Relaxed surfaces of AlMg2LiNaP3O12 (Iba2)

Miller indices refer to the conventional cell with roughly a = 11.5 Å, b = 11.4 Å, c = 11.7 Å. A slab's termination, or an adsorbate's site, needn't be the most stable one. Unless it was free, the lattice is the bulk crystal's, which may come from another functional.

A (110) slab (8 Al, 8 Li, 16 Mg, 8 Na, 96 O and 24 P atoms), relaxed in r2SCAN with the first 93 atoms held:
160
Lattice="10.0151 0 0 -3.1342 9.5121 0 0 0 32.7376" pbc="T T F"
O 7.418 2.463 11.648
P 5.939 2.958 11.675
Li -0.574 4.185 11.683
O 0.717 6.149 12.144
O 8.833 0.372 12.287
O 7.927 5.906 12.307
O 3.077 2.222 12.352
Na 0.941 1.301 12.654
P 2.64 3.65 12.654
Na 4.381 6.057 12.654
P 6.081 8.406 12.654
O 1.148 3.618 12.956
O -2.411 8.505 13.022
O 3.129 9.377 13.002
O 5.615 2.605 13.164
Li 4.155 0.764 13.625
P 0.95 6.566 13.634
Mg 7.594 1.846 13.748
P 7.596 5.377 13.711
O 0.018 7.816 13.66
O 8.371 4.042 13.781
O 3.502 4.228 13.833
O 5.301 7.858 13.842
O 2.438 6.787 13.934
O 6.097 5.099 14.038
O 2.185 0.684 14.616
O -0.428 1.616 14.648
Mg 0.084 3.582 14.705
Al 5.068 3.593 14.692
O 0.574 5.551 14.718
Al -1.488 8.336 14.669
Mg 3.496 8.358 14.67
O -2.048 6.476 14.754
O 4.057 2.059 15.329
O 7.719 0.382 15.428
O 6.644 2.929 15.532
O 1.713 8.806 15.524
O 1.788 3.102 15.613
Li 6 6.674 15.579
P 9.208 0.593 15.725
P 2.561 1.774 15.665
Mg 2.581 5.473 15.69
O 7.002 8.847 15.681
O 4.512 4.565 16.209
O 3.86 7.305 16.346
O -0.592 8.163 16.341
O -1.018 3.536 16.407
Na 5.765 1.097 16.711
P 7.512 3.513 16.711
Na -0.81 5.853 16.711
P 0.938 8.269 16.711
O 7.07 4.93 17.016
O 2.242 1.231 17.076
O 1.316 6.783 17.082
O 9.451 0.993 17.213
P 4.209 4.209 17.697
O 2.723 4.697 17.742
Mg -2.232 8.955 17.733
Li 0.973 3.066 17.843
O 5.779 7.46 17.81
P 4.276 7.778 17.758
O 7.23 2.505 17.891
O 1.205 9.173 17.898
O 4.474 2.73 17.995
O 4.079 9.289 18.093
Al 8.354 1.216 18.731
O 0.169 4.872 18.669
Mg 6.768 5.992 18.717
O -1.529 7.073 18.705
Mg 3.356 1.215 18.753
O 5.061 4.889 18.775
Al 1.76 5.986 18.754
O 3.359 7.08 18.807
O -0.553 2.665 19.385
O -0.939 9.23 19.489
O 2.316 2.772 19.58
O 7.746 4.494 19.641
O 6.313 9.439 19.59
Mg 5.904 3.069 19.675
P -0.758 4.175 19.711
O 0.796 7.254 19.762
P -0.683 7.748 19.789
Li 2.818 8.976 19.797
O 7.244 1.427 20.259
O 4.439 1.184 20.421
O 2.21 5.162 20.401
O 6.469 7.013 20.467
Na 0.893 1.335 20.768
P 2.593 3.684 20.768
Na 4.334 6.091 20.768
P 6.033 8.44 20.768
O -0.36 4.656 21.116
O 4.54 8.408 21.07
O 7.878 3.269 7.054
O 0.352 7.111 7.391
Na -0.671 5.177 7.602
Mg 9.298 1.658 7.732
O 0.637 0.163 7.936
O 0.474 3.084 8.123
Na 5.779 0.947 8.438
O 5.655 3.404 8.401
P 7.195 3.389 8.413
P 0.949 7.569 8.668
O 1.05 9.105 8.815
O 7.699 1.974 9.025
O 2.318 6.799 8.997
O 7.276 7.364 9.138
P -2.68 8.882 9.225
O 7.74 4.529 9.275
O 2.433 2.604 9.607
P 0.944 3.094 9.564
O 5.889 9.358 9.656
Mg 4.153 3.694 9.832
O 0.185 7.055 9.966
O 0.832 4.536 10.078
Li 4.515 7.986 10.066
Mg 3.278 0.832 10.239
O -1.607 9.25 10.333
O -0.001 2.261 10.495
Mg 6.983 5.931 10.501
O 6.655 0.07 10.562
Al 8.28 1.175 10.617
Al 1.717 6.06 10.622
O 5.063 2.168 10.7
O 5.738 4.423 11.268
O 2.967 4.642 11.433
O 2.877 7.395 11.394
O 5.847 7.453 11.477
Mg -0.664 7.805 11.611
P 2.632 8.902 11.635
O 1.112 9.194 11.584
O 4.11 3.815 21.077
O -0.967 7.353 21.259
Li 7.471 5.688 21.65
Mg 1.153 6.458 21.744
P 7.447 1.855 21.804
O 6.478 3.097 21.8
P 4.138 0.66 21.895
O 6.886 9.074 21.895
O 1.828 3.085 21.951
O 8.871 2.31 22.109
O 1.741 8.844 22.086
O 2.606 0.279 22.303
Al -1.682 8.362 22.531
Mg 0.079 3.698 22.694
Al 4.994 3.757 22.69
O 2.961 6.524 22.682
O 7.008 0.834 22.796
O 5.901 5.343 22.801
O 4.403 1.844 22.869
Mg 3.777 8.374 22.949
O 1.128 5.174 23.42
O -2.279 6.967 23.394
Li 2.803 2.491 23.557
O 3.526 4.24 23.697
O 5.346 7.603 23.824
P 2.616 5.551 23.885
P 6.287 6.427 23.974
O 6.481 5.727 25.242
O 2.701 6.148 25.213

A (010) slab (8 Al, 8 Li, 16 Mg, 8 Na, 96 O and 24 P atoms), relaxed in r2SCAN with the first 68 atoms held:
160
Lattice="11.5172 0 0 0 11.7399 0 0 0 28.3567" pbc="T T F"
O 2.325 1.036 11.82
O 8.082 4.812 11.823
O 9.192 6.906 11.82
O 3.436 10.682 11.823
O 4.701 2.266 11.944
O 10.459 3.601 11.941
O 6.816 8.136 11.944
O 1.059 9.471 11.941
O 6.334 0.392 12.409
O 0.574 5.473 12.412
O 5.183 6.262 12.409
O 10.943 11.343 12.412
Mg 2.828 5.793 12.688
Mg 8.689 11.663 12.688
P 8.633 5.863 12.794
P 2.884 11.733 12.794
O 2.338 3.559 13.127
O 9.179 9.429 13.127
O 8.105 2.309 13.16
O 3.412 8.179 13.16
O 0.408 1.823 13.673
O 6.169 4.035 13.677
O 11.109 7.693 13.673
O 5.349 9.905 13.677
O 3.972 0.468 13.812
O 9.708 5.397 13.823
O 7.545 6.338 13.812
O 1.809 11.267 13.823
Li 4.372 2.816 14.065
Li 7.145 8.686 14.065
P 1.386 2.931 14.171
P 7.145 2.931 14.186
Al 5.742 5.858 14.175
Al 11.501 5.858 14.182
P 4.373 8.801 14.186
P 10.131 8.801 14.171
Al 0.016 11.728 14.182
Al 5.775 11.728 14.175
Li 10.13 2.816 14.292
Li 1.387 8.686 14.292
O 9.731 0.468 14.545
O 3.95 5.397 14.534
O 1.786 6.338 14.545
O 7.568 11.267 14.534
O 6.167 1.823 14.684
O 0.41 4.035 14.68
O 5.35 7.693 14.684
O 11.107 9.905 14.68
O 2.346 2.309 15.197
O 8.097 3.559 15.23
O 9.171 8.179 15.197
O 3.42 9.429 15.23
P 2.875 5.863 15.563
P 8.643 11.733 15.563
Mg 8.587 5.793 15.669
Mg 2.931 11.663 15.669
O 0.576 0.392 15.948
O 6.333 5.473 15.945
O 10.942 6.262 15.948
O 5.184 11.343 15.945
O 10.46 2.266 16.412
O 4.7 3.601 16.415
O 1.057 8.136 16.412
O 6.817 9.471 16.415
O 8.084 1.036 16.537
O 2.323 4.812 16.534
O 3.433 6.906 16.537
O 9.194 10.682 16.534
O 3.687 3.042 6.931
O 7.831 8.912 6.931
O 5.421 1.449 7.972
O 6.096 7.319 7.972
P 4.371 2.657 8.155
P 7.146 8.527 8.155
Li 6.934 2.379 8.746
O 5.384 3.929 8.657
Al 5.409 5.778 8.732
Li 4.583 8.249 8.746
O 6.133 9.799 8.657
Al 6.108 11.648 8.732
O 7.685 0.59 8.86
O 1.557 5.488 8.936
O 3.833 6.459 8.86
O 9.961 11.358 8.936
O 3.466 2.184 9.36
O 8.052 8.054 9.36
P 8.871 0.072 9.789
P 2.647 5.942 9.789
Mg 2.662 0.363 10.049
Mg 8.855 6.233 10.049
O 5.217 0.31 10.265
O 10.653 5.39 10.253
O 6.3 6.18 10.265
O 0.864 11.26 10.253
O 6.794 2.292 10.691
O 0.984 3.591 10.686
O 4.723 8.162 10.691
O 10.533 9.461 10.686
O 9.248 1.225 10.778
O 3.361 4.944 10.811
O 2.269 7.095 10.778
O 8.156 10.814 10.811
Na 11.477 1.583 11.214
Mg 2.813 3.054 11.186
Na 0.04 7.453 11.214
Mg 8.704 8.924 11.186
P 5.762 1.365 11.342
P 11.449 4.521 11.259
P 5.755 7.235 11.342
P 0.068 10.391 11.259
Na 5.726 4.247 11.389
Na 5.791 10.117 11.389
Mg 8.674 2.94 11.465
Mg 2.843 8.81 11.465
Mg 2.916 2.94 16.891
Mg 8.601 8.81 16.891
P 0.004 1.365 17.015
Na 11.484 4.247 16.967
P 11.513 7.235 17.015
Na 0.033 10.117 16.967
Na 5.719 1.583 17.142
P 5.691 4.521 17.098
Na 5.799 7.453 17.142
P 5.826 10.391 17.098
Mg 8.572 3.054 17.17
Mg 2.945 8.924 17.17
O 9.12 4.944 17.546
O 2.397 10.814 17.546
O 3.49 1.225 17.579
O 8.028 7.095 17.579
O 1.036 2.292 17.666
O 6.742 3.591 17.671
O 10.482 8.162 17.666
O 4.775 9.461 17.671
O 10.976 0.31 18.092
O 4.894 5.39 18.103
O 0.541 6.18 18.092
O 6.623 11.26 18.103
Mg 8.421 0.363 18.308
Mg 3.096 6.233 18.308
P 3.112 0.072 18.568
P 8.405 5.942 18.568
O 9.224 2.184 18.997
O 2.293 8.054 18.997
O 7.315 5.488 19.42
O 4.202 11.358 19.42
O 1.926 0.59 19.497
O 9.591 6.459 19.497
Li 1.175 2.379 19.611
Al 11.167 5.778 19.625
Li 10.342 8.249 19.611
Al 0.35 11.648 19.625
O 11.143 3.929 19.7
O 0.374 9.799 19.7
P 10.13 2.657 20.202
P 1.388 8.527 20.202
O 11.18 1.449 20.385
O 0.337 7.319 20.385
O 9.445 3.042 21.426
O 2.072 8.912 21.426

A (101) slab (8 Al, 8 Li, 16 Mg, 8 Na, 96 O and 24 P atoms), relaxed in r2SCAN with the first 97 atoms held:
160
Lattice="10.0151 0 0 -3.4881 9.3881 0 0 0 33.4574" pbc="T T F"
P 2.376 8.784 11.602
Na 2.324 5.347 11.661
O 1.087 3.342 12.107
O 5.857 6.819 12.142
O 5.572 2.476 12.251
O 0.189 6.074 12.305
Mg 5.716 4.655 12.504
P 4.085 2.328 12.592
P 7.343 7.026 12.586
Mg -0.977 9.308 12.577
O 3.708 3.776 12.924
O 5.45 9.376 12.881
O 7.646 5.561 13.027
O 2.581 9.261 13.072
Na 7.515 1.738 13.525
Li 4.107 7.727 13.501
P 0.715 2.994 13.581
O 3.851 1.251 13.702
O -0.783 3.415 13.657
P 0.631 6.524 13.684
O -2.407 8.027 13.715
O 1.046 1.513 13.83
O 2.116 6.249 13.817
O 0.349 8.05 13.961
O 6.636 3.676 14.513
Mg 9.979 0.056 14.643
Al 8.202 4.738 14.63
Mg 3.219 4.756 14.633
O 4.923 5.781 14.591
Al 4.961 0.036 14.653
O 1.49 3.726 14.7
O -0.237 5.798 14.781
O 6.054 1.427 15.335
O 4.282 3.225 15.482
O 5.376 7.987 15.473
O 8.818 1.445 15.567
Li 2.56 1.84 15.632
P 5.774 2.948 15.606
O 7.192 6.06 15.635
O 2.57 8.225 15.61
P 5.696 6.494 15.713
Na -1.116 7.739 15.772
O 3.82 0.209 16.218
O -1.265 3.915 16.253
O 0.946 0.099 16.416
O 2.706 5.695 16.361
Mg 0.713 4.801 16.614
Mg 7.524 0.066 16.688
P 9.073 2.45 16.697
P 2.327 7.14 16.703
O 6.211 3.405 16.992
O 0.838 6.989 17.035
O 0.537 2.676 17.137
O 5.32 6.135 17.182
Na 4.075 4.13 17.636
Li 7.289 5.239 17.612
P 4.018 0.679 17.692
O 3.1 1.937 17.768
O 8.227 1.852 17.826
O 3.255 7.735 17.813
P -2.809 8.916 17.794
O 5.521 0.884 17.941
O -2.034 7.62 17.927
O 5.677 8.649 18.072
O 1.952 4.279 18.624
Al 1.502 2.441 18.74
O -0.618 5.152 18.702
Mg -0.25 7.107 18.744
Mg 6.51 2.407 18.754
Al 4.781 7.117 18.764
O 0.113 9.085 18.811
O 1.057 0.595 18.892
O 3.857 5.608 19.446
O 7.487 3.959 19.584
O 1.554 6.643 19.593
O -0.09 2.928 19.746
O 4.803 3.011 19.678
P 2.334 5.34 19.716
O 6.286 6.506 19.72
Li 2.253 8.74 19.742
P -1.017 4.179 19.824
Na 8.947 0.743 19.883
O 4.221 8.126 20.329
O 2.465 2.215 20.363
O 6.811 1.47 20.527
O -1.309 7.26 20.472
Mg 2.323 0.051 20.725
P 3.95 2.422 20.807
Mg 5.645 4.704 20.798
P 7.219 7.112 20.814
O 2.057 4.772 21.102
O -3.173 8.56 21.146
O 4.254 0.957 21.248
O -0.812 4.657 21.293
Li 0.714 3.123 21.722
Na 0.635 6.522 21.747
P 3.849 7.777 21.803
Li 5.462 4.071 7.567
O 3.852 4.887 8.089
O 7.108 4.468 8.182
Na -2.696 8.551 9.257
O 4.858 3.05 9.442
P 3.877 4.22 9.427
P 7.327 5.263 9.435
O -1.244 5.801 9.531
O 6.345 6.504 9.499
O 2.437 3.732 9.869
Mg 6.464 2.343 10.446
O 5.388 8.822 10.399
O 6.253 0.417 10.57
O 4.286 5.274 10.56
Al 4.944 7.033 10.602
O 7.074 4.346 10.705
Mg -0.228 6.945 10.674
Al 1.724 2.371 10.776
O 0.712 0.868 11.113
O 8.439 1.866 11.211
O 0.895 8.404 11.329
P 9.18 0.544 11.447
O 3.295 7.509 11.405
O -1.867 7.661 11.437
O 3.199 1.676 11.483
Li -1.186 3.956 11.728
P 7.237 1.919 21.934
O 4.192 3.451 21.915
O 6.999 5.992 21.875
O 2.343 8.196 21.874
O 8.731 1.684 22.02
O 4.147 6.291 22.011
O 6.94 3.466 22.208
O 1.486 1.553 22.82
Al 8.184 4.794 22.751
Mg 3.053 4.879 22.812
O -0.29 8.444 22.784
O 4.648 8.582 22.819
Al 4.753 0.094 22.972
O 6.373 1.2 23.024
Mg 9.864 0.334 23.062
O -1.061 6.203 23.574
O 3.823 1.473 23.845
O -0.809 3.685 23.77
O 1.917 6.152 23.78
O -2.622 8.2 23.77
P -1.195 7.73 23.904
P 2.355 1.948 24.061
O 2.353 3.527 24.111
Na 5.421 2.973 24.326
O 1.891 8.624 24.513
Mg 3.895 9.245 24.535
O 8.849 1.275 24.731
P 2.244 7.129 24.971
P 8.757 2.813 25.052
Mg 0.829 4.73 25.096
O 1.821 1.413 25.35
O 3.729 7.32 25.258
O -0.675 7.96 25.291
O 7.318 3.146 25.354
O -0.234 3.311 26.066
O 1.455 6.469 26.092
Li -1.362 9.307 26.257

A (001) slab (8 Al, 8 Li, 16 Mg, 8 Na, 96 O and 24 P atoms), relaxed in r2SCAN with the first 60 atoms held:
160
Lattice="11.434 0 0 0 11.5172 0 0 0 26.2386" pbc="T T F"
Li 2.745 1.387 11.284
Li 8.462 4.372 11.284
Li 2.972 7.145 11.284
Li 8.689 10.13 11.284
P 8.568 1.386 11.399
Mg 5.692 2.872 11.386
Mg 11.409 2.886 11.386
P 2.851 4.373 11.399
P 8.583 7.145 11.399
Mg 0.025 8.631 11.386
Mg 5.742 8.645 11.386
P 2.866 10.131 11.399
O 7.524 2.338 12.027
O 1.807 3.42 12.027
O 9.627 8.097 12.027
O 3.91 9.179 12.027
O 5.095 1.059 12.069
O 10.812 4.7 12.069
O 0.622 6.817 12.069
O 6.339 10.459 12.069
O 9.077 0.41 12.503
O 3.36 5.349 12.503
O 8.074 6.169 12.503
O 2.357 11.107 12.503
Na 0 0 12.733
Na 5.717 5.759 12.733
P 5.717 0 12.959
P 0 5.759 12.959
O 10.931 2.323 13.28
O 5.214 3.436 13.28
O 6.22 8.082 13.28
O 0.503 9.194 13.28
O 6.809 0.574 13.941
O 3.214 1.809 13.865
O 8.931 3.95 13.865
O 1.092 5.184 13.941
O 10.342 6.333 13.941
O 2.503 7.568 13.865
O 8.22 9.708 13.865
O 4.625 10.943 13.941
Al 2.855 0.016 14.326
Mg 7.085 2.828 14.261
Mg 1.368 2.931 14.261
P 4.243 2.884 14.331
P 9.96 2.875 14.331
Al 8.572 5.742 14.326
Al 2.862 5.775 14.326
P 1.474 8.643 14.331
P 7.191 8.633 14.331
Mg 10.066 8.587 14.261
Mg 4.349 8.689 14.261
Al 8.579 11.501 14.326
O 1.089 0.576 14.73
O 6.806 5.183 14.73
O 4.628 6.334 14.73
O 10.345 10.942 14.73
O 8.942 1.786 14.806
O 3.225 3.972 14.806
O 8.209 7.545 14.806
O 2.492 9.731 14.806
O 0.505 2.58 7.169
O 6.222 3.179 7.169
O 5.212 8.338 7.169
O 10.929 8.938 7.169
O 4.08 0.944 7.957
O 8.284 1.795 7.961
O 2.567 3.964 7.961
O 9.797 4.815 7.957
O 1.637 6.702 7.957
O 8.867 7.553 7.961
O 3.15 9.723 7.961
O 7.354 10.573 7.957
Mg 10.185 2.849 8.239
Mg 4.468 2.91 8.239
Mg 6.967 8.607 8.239
Mg 1.249 8.669 8.239
P 7.129 2.805 8.301
P 1.412 2.954 8.301
P 10.022 8.563 8.301
P 4.305 8.713 8.301
Al 8.632 0.069 8.631
Al 2.915 5.689 8.631
Al 8.519 5.828 8.631
Al 2.802 11.448 8.631
O 10.372 0.636 8.826
O 4.655 5.123 8.826
O 6.779 6.395 8.826
O 1.062 10.881 8.826
O 2.238 1.746 8.892
O 7.955 4.012 8.892
O 3.479 7.505 8.892
O 9.196 9.771 8.892
O 6.199 2.287 9.425
O 0.482 3.472 9.425
O 10.952 8.045 9.425
O 5.235 9.231 9.425
P 0 0 9.783
Na 5.717 0 9.781
Na 0 5.759 9.781
P 5.717 5.759 9.783
O 8.048 0.396 10.317
O 2.33 5.362 10.317
O 9.104 6.155 10.317
O 3.387 11.121 10.317
O 0.641 1.037 10.707
O 6.358 4.721 10.707
O 5.076 6.796 10.707
O 10.793 10.48 10.707
O 9.592 2.332 10.771
O 3.875 3.427 10.771
O 7.559 8.091 10.771
O 1.842 9.185 10.771
O 5.197 2.278 15.349
O 10.914 3.481 15.349
O 0.52 8.037 15.349
O 6.237 9.239 15.349
P 0 0 15.699
P 5.717 5.759 15.699
Na 5.717 0 15.988
Na 0 5.759 15.988
O 3.236 0.443 16.241
O 8.953 5.316 16.241
O 2.481 6.202 16.241
O 8.198 11.074 16.241
O 1.776 2.566 16.428
O 7.493 3.193 16.428
O 3.941 8.324 16.428
O 9.659 8.952 16.428
O 10.832 1.067 16.608
O 5.115 4.692 16.608
O 6.319 6.825 16.608
O 0.602 10.451 16.608
Li 8.856 1.445 16.897
Li 3.139 4.314 16.897
Li 8.295 7.204 16.897
Li 2.578 10.072 16.897
P 2.701 1.576 17.22
Mg 5.681 2.846 17.179
Mg 11.398 2.913 17.179
P 8.418 4.182 17.22
P 3.016 7.335 17.22
Mg 0.036 8.605 17.179
Mg 5.753 8.671 17.179
P 8.733 9.941 17.22
O 3.831 2.483 17.736
O 9.548 3.276 17.736
O 1.886 8.242 17.736
O 7.603 9.034 17.736
O 6.249 1.127 18.109
O 0.532 4.631 18.109
O 10.902 6.886 18.109
O 5.185 10.39 18.109
O 1.928 0.945 18.351
O 7.645 4.813 18.351
O 3.789 6.704 18.351
O 9.506 10.572 18.351
Na 0 0 18.718
Na 5.717 5.759 18.718
P 5.717 0 18.979
P 0 5.759 18.979
